Relaxed crystal structures

Y4InAl3 (P4/mmm), relaxed in r2SCAN:
{"group": "P4/mmm", "cell": {"a": 3.621, "c": 14.726}, "sites": [["Y", "2g", 0, 0, 0.1345], ["Y", "2g", 0, 0, 0.3792], ["In", "1c", 0.5, 0.5, 0], ["Al", "1d", 0.5, 0.5, 0.5], ["Al", "2h", 0.5, 0.5, 0.2573]]}

Cs5Pt4In (I-4), relaxed in r2SCAN:
{"group": "I-4", "cell": {"a": 10.58, "c": 6.94}, "sites": [["In", "2a", 0, 0, 0], ["Cs", "2d", 0, 0.5, 0.75], ["Cs", "8g", 0.2456, 0.1359, 0.6424], ["Pt", "8g", 0.2204, 0.0363, 0.1552]]}

Cs3MgInSn3 (P212121), relaxed in r2SCAN:
{"group": "P2_12_12_1", "cell": {"a": 8.232, "b": 13.389, "c": 13.526}, "sites": [["In", "4a", 0.2258, 0.3696, 0.1009], ["Sn", "4a", 0.2277, 0.1234, 0.103], ["Sn", "4a", 0.4259, 0.2442, 0.2423], ["Sn", "4a", 0.0728, 0.2454, 0.2573], ["Mg", "4a", 0.4919, 0.2514, 0.0128], ["Cs", "4a", 0.2481, 0.5341, 0.3293], ["Cs", "4a", 0.2512, 0.9587, 0.3333], ["Cs", "4a", 0.2613, 0.8106, 1.0455]]}

Cs2LiMgInSn3 (C2/m), relaxed in r2SCAN:
{"group": "I2/m", "cell": {"a": 9.776, "b": 9.468, "c": 13.662, "beta": 91.92}, "sites": [["Li", "2a", 0, 0, 0], ["Li", "2d", 0.5, 0, 0], ["Cs", "2b", 0, 0.5, 0], ["Cs", "2c", 0.5, 0.5, 0], ["Mg", "4e", 0.25, 0.25, 0.25], ["Cs", "4f", 0.75, 0.25, 0.25], ["In", "4i", 0.0842, 0, 0.2016], ["Sn", "4i", 0.4145, 0, 0.2002], ["Sn", "8j", 0.2491, 0.1549, 0.0441]]}

Cs3MgInSn3 (P212121), relaxed in HSEsol:
{"group": "P2_12_12_1", "cell": {"a": 8.086, "b": 13.208, "c": 13.36}, "sites": [["In", "4a", 0.2316, 0.3703, 0.1045], ["Sn", "4a", 0.2326, 0.1215, 0.1043], ["Sn", "4a", 0.4281, 0.2424, 0.2451], ["Sn", "4a", 0.0714, 0.2432, 0.2571], ["Mg", "4a", 0.4948, 0.2509, 0.0102], ["Cs", "4a", 0.2486, 0.5331, 0.3323], ["Cs", "4a", 0.2508, 0.958, 0.3344], ["Cs", "4a", 0.2593, 0.8111, 0.0452]]}

Rb3MgInSn3 (P212121), relaxed in HSEsol:
{"group": "P2_12_12_1", "cell": {"a": 7.957, "b": 12.519, "c": 13.097}, "sites": [["In", "4a", 0.2411, 0.3788, 0.1057], ["Sn", "4a", 0.2416, 0.114, 0.1065], ["Sn", "4a", 0.432, 0.2437, 0.2516], ["Sn", "4a", 0.0675, 0.2441, 0.2572], ["Mg", "4a", 0.4978, 0.2504, 0.0051], ["Rb", "4a", 0.2489, 0.534, 0.3348], ["Rb", "4a", 0.2497, 0.9565, 0.3353], ["Rb", "4a", 0.2541, 0.7983, 0.0434]]}

Cs3LiInSn2Bi (P212121), relaxed in HSEsol:
{"group": "P2_12_12_1", "cell": {"a": 8.012, "b": 13.077, "c": 13.495}, "sites": [["In", "4a", 0.2289, 0.3644, 0.1068], ["Sn", "4a", 0.2314, 0.1264, 0.1046], ["Sn", "4a", 0.4281, 0.2407, 0.2496], ["Bi", "4a", 0.0608, 0.2378, 0.2665], ["Li", "4a", 0.4968, 0.2509, 0.0151], ["Cs", "4a", 0.2531, 0.5292, 0.3372], ["Cs", "4a", 0.2539, 0.9572, 0.336], ["Cs", "4a", 0.2605, 0.8164, 0.0434]]}

Cs3ZnInSn3 (P21/m), relaxed in r2SCAN:
{"group": "P2_1/m", "cell": {"a": 14.256, "b": 7.664, "c": 6.492, "beta": 91.56}, "sites": [["Zn", "2e", 0.2405, 0.25, 0.8089], ["In", "2e", 0.359, 0.25, 0.156], ["Sn", "2e", 0.1354, 0.25, 0.1622], ["Sn", "4f", 0.2512, 0.0494, 0.4571], ["Cs", "2e", 0.2419, 0.75, 0.9498], ["Cs", "2e", 0.513, 0.25, 0.6638], ["Cs", "2e", 0.9846, 0.25, 0.6521]]}

Cs2NaInBi2 (Ibam), relaxed in HSEsol:
{"group": "Ibam", "cell": {"a": 7.51, "b": 17.277, "c": 7.424}, "sites": [["In", "4a", 0, 0, 0.25], ["Na", "4b", 0.5, 0, 0.25], ["Bi", "8j", 0.2176, 0.0952, 0], ["Cs", "8j", 0.7377, 0.1683, 0]]}

Cs2KMgInSn3 (P212121), relaxed in r2SCAN:
{"group": "P2_12_12_1", "cell": {"a": 8.038, "b": 14.16, "c": 12.833}, "sites": [["In", "4a", 0.2299, 0.3696, 0.1061], ["Sn", "4a", 0.2302, 0.1368, 0.1159], ["Sn", "4a", 0.4325, 0.2554, 0.2581], ["Sn", "4a", 0.0672, 0.2574, 0.271], ["Mg", "4a", 0.4955, 0.2513, 0.0135], ["Cs", "4a", 0.2503, 0.5429, 0.3261], ["Cs", "4a", 0.2515, 0.9673, 0.3424], ["K", "4a", 0.2554, 0.7316, 0.0387]]}

Cs3MgInSn3 (P21/m), no spin, relaxed in r2SCAN:
{"group": "P2_1/m", "cell": {"a": 9.735, "b": 8.268, "c": 9.527, "beta": 103.15}, "sites": [["Mg", "2a", 0, 0, 0], ["In", "2e", 0.1976, 0.25, 0.9467], ["Sn", "2e", 0.0566, 0.25, 0.2367], ["Sn", "4f", 0.3145, 0.0727, 0.2189], ["Cs", "2e", 0.388, 0.25, 0.6129], ["Cs", "2e", 0.8899, 0.25, 0.6001], ["Cs", "2e", 0.6464, 0.25, 0.0808]]}

Rb3MgInSn3 (P21/m), no spin, relaxed in r2SCAN:
{"group": "P2_1/m", "cell": {"a": 9.417, "b": 8.046, "c": 9.195, "beta": 100.56}, "sites": [["Mg", "2a", 0, 0, 0], ["In", "2e", 0.2105, 0.25, 0.9451], ["Sn", "2e", 0.0543, 0.25, 0.2457], ["Sn", "4f", 0.3198, 0.0668, 0.2226], ["Rb", "2e", 0.3961, 0.25, 0.607], ["Rb", "2e", 0.9035, 0.25, 0.6116], ["Rb", "2e", 0.6484, 0.25, 0.0826]]}

Cs3MgInSn3 (P21/m), relaxed in r2SCAN:
{"group": "P2_1/m", "cell": {"a": 9.74, "b": 8.264, "c": 9.525, "beta": 103.08}, "sites": [["Mg", "2a", 0, 0, 0], ["In", "2e", 0.1976, 0.25, 0.9465], ["Sn", "2e", 0.0568, 0.25, 0.2367], ["Sn", "4f", 0.3145, 0.0726, 0.2186], ["Cs", "2e", 0.3881, 0.25, 0.6129], ["Cs", "2e", 0.8907, 0.25, 0.6002], ["Cs", "2e", 0.6468, 0.25, 0.0816]]}

Cs3MgInSn3 (P21/m), relaxed in r2SCANh:
{"group": "P2_1/m", "cell": {"a": 9.744, "b": 8.247, "c": 9.521, "beta": 103.05}, "sites": [["Mg", "2a", 0, 0, 0], ["In", "2e", 0.1989, 0.25, 0.9477], ["Sn", "2e", 0.0579, 0.25, 0.2372], ["Sn", "4f", 0.3142, 0.0729, 0.219], ["Cs", "2e", 0.3893, 0.25, 0.6132], ["Cs", "2e", 0.8915, 0.25, 0.6007], ["Cs", "2e", 0.6472, 0.25, 0.0819]]}

Cs3MgInSn3 (Pm), relaxed in r2SCAN:
{"group": "Pm", "cell": {"a": 9.791, "b": 8.271, "c": 9.495, "beta": 103.7}, "sites": [["Mg", "2c", 0.002, 0.2495, 0.996], ["In", "1a", 0.2, 0, 0.9495], ["Sn", "1a", 0.0545, 0, 0.2356], ["Sn", "2c", 0.313, 0.1772, 0.2242], ["Sn", "1b", 0.8029, 0.5, 0.0526], ["In", "1b", 0.9447, 0.5, 0.7633], ["Sn", "2c", 0.6839, 0.3229, 0.783], ["Cs", "1a", 0.3834, 0, 0.6193], ["Cs", "1a", 0.8901, 0, 0.6001], ["Cs", "1a", 0.6438, 0, 0.0799], ["Cs", "1b", 0.6067, 0.5, 0.3873], ["Cs", "1b", 0.1075, 0.5, 0.3996], ["Cs", "1b", 0.3572, 0.5, 0.924]]}
